Relaxed structures: P63/mmc GaS(0001) on P-31m InSiTe3(0001)

4 cells of GaS(0001) on 1 of InSiTe3(0001), with [2-1-10] along [11-20]; the film is strained by −1.1% and −1.1% in the plane and +0.9% along its normal. The learned potential PET-MAD placed the film on the substrate, for up to three pairs of terminations. DFT then relaxed up to 6 Å on each side of the interface, with the rest of the substrate held and the rest of the film rigid, and the same atoms of each slab alone.

The interface (24 Ga, 8 In, 24 S, 8 Si and 24 Te atoms), relaxed in r2SCAN+rVV10:
88
Lattice="7.0799 0 0 -3.54 6.1314 0 0 0 64" pbc="T T F"
Te 1.199 2.07 7.482
Te 4.736 4.049 7.48
Te 1.137 6.126 7.482
Si 3.537 6.126 8.221
In 3.541 2.046 9.371
In 0.002 4.087 9.371
Si 0 0 10.52
Te 2.398 0 11.26
Te -1.199 2.077 11.26
Te 2.341 4.055 11.26
Te 4.682 0 14.671
Te 1.199 2.077 14.671
Te -2.341 4.055 14.671
Si 0 0 15.413
In 3.54 2.044 16.569
In 0 4.088 16.569
Si 0 0 17.724
Te 2.398 0 18.466
Te -1.199 2.077 18.466
Te 2.341 4.055 18.466
Te 4.682 0 21.877
Te 1.199 2.077 21.877
Te -2.341 4.055 21.877
Si 0 0 22.619
In 3.54 2.044 23.775
In 0 4.088 23.775
Si 0 0 24.931
Te 2.398 0 25.673
Te -1.199 2.077 25.673
Te 2.341 4.055 25.673
Te 1.201 2.061 28.994
Te -2.316 4.044 28.991
Te 1.158 6.1 28.995
Si -3.525 6.112 29.739
In 3.561 2.025 30.856
In 0.015 4.065 30.894
Si -3.521 6.113 32.052
Te 2.427 0.003 32.766
Te 5.879 2.056 32.771
Te 2.376 4.011 32.755
S 0.195 1.797 36.31
S 3.719 1.803 36.296
S -1.596 4.853 36.312
S 1.945 4.883 36.329
Ga 1.96 0.772 37.398
Ga 5.491 0.797 37.403
Ga 0.179 3.841 37.402
Ga 3.714 3.839 37.403
Ga 1.954 0.777 39.834
Ga 5.492 0.782 39.837
Ga 0.182 3.843 39.837
Ga 3.721 3.842 39.837
S 0.182 1.8 40.927
S 3.722 1.8 40.927
S -1.587 4.866 40.927
S 1.952 4.866 40.927
S 1.952 0.778 44.107
S 5.492 0.778 44.107
S 0.182 3.844 44.107
S 3.722 3.844 44.107
Ga 0.182 1.8 45.199
Ga 3.722 1.8 45.199
Ga -1.588 4.866 45.199
Ga 1.952 4.866 45.199
Ga 0.182 1.8 47.636
Ga 3.722 1.8 47.636
Ga -1.588 4.866 47.636
Ga 1.952 4.866 47.636
S 1.952 0.779 48.728
S 5.492 0.779 48.728
S 0.182 3.844 48.728
S 3.722 3.844 48.728
S 0.182 1.8 51.908
S 3.721 1.8 51.908
S -1.588 4.866 51.908
S 1.952 4.866 51.908
Ga 1.953 0.778 53
Ga 5.493 0.778 53
Ga 0.183 3.844 53
Ga 3.723 3.844 53
Ga 1.951 0.781 55.444
Ga 5.491 0.781 55.444
Ga 0.181 3.846 55.444
Ga 3.721 3.846 55.444
S 0.181 1.803 56.539
S 3.721 1.803 56.539
S -1.589 4.869 56.539
S 1.951 4.869 56.539

The strained slab of P63/mmc GaS(0001) alone (24 Ga and 24 S atoms), relaxed in r2SCAN+rVV10:
48
Lattice="7.0799 0 0 -3.54 6.1314 0 0 0 33.6" pbc="T T F"
S 0.183 1.799 6.677
S 3.723 1.799 6.678
S -1.587 4.864 6.678
S 1.953 4.865 6.679
Ga 1.953 0.776 7.773
Ga 5.493 0.778 7.774
Ga 0.183 3.842 7.773
Ga 3.723 3.842 7.774
Ga 1.955 0.775 10.217
Ga 5.495 0.775 10.218
Ga 0.185 3.84 10.217
Ga 3.726 3.84 10.218
S 0.183 1.797 11.31
S 3.723 1.797 11.31
S -1.587 4.863 11.31
S 1.953 4.863 11.31
S 1.953 0.775 14.491
S 5.493 0.775 14.491
S 0.183 3.841 14.491
S 3.723 3.841 14.491
Ga 0.183 1.797 15.582
Ga 3.723 1.797 15.582
Ga -1.587 4.863 15.582
Ga 1.953 4.863 15.582
Ga 0.183 1.798 18.02
Ga 3.723 1.798 18.02
Ga -1.587 4.863 18.02
Ga 1.953 4.863 18.02
S 1.953 0.776 19.111
S 5.493 0.776 19.111
S 0.183 3.841 19.111
S 3.723 3.841 19.111
S 0.182 1.798 22.292
S 3.722 1.798 22.292
S -1.587 4.863 22.292
S 1.952 4.863 22.292
Ga 1.954 0.775 23.383
Ga 5.494 0.775 23.383
Ga 0.184 3.841 23.383
Ga 3.724 3.841 23.383
Ga 1.952 0.778 25.828
Ga 5.492 0.778 25.828
Ga 0.182 3.844 25.828
Ga 3.722 3.844 25.828
S 0.182 1.801 26.923
S 3.722 1.801 26.923
S -1.588 4.866 26.923
S 1.952 4.866 26.923
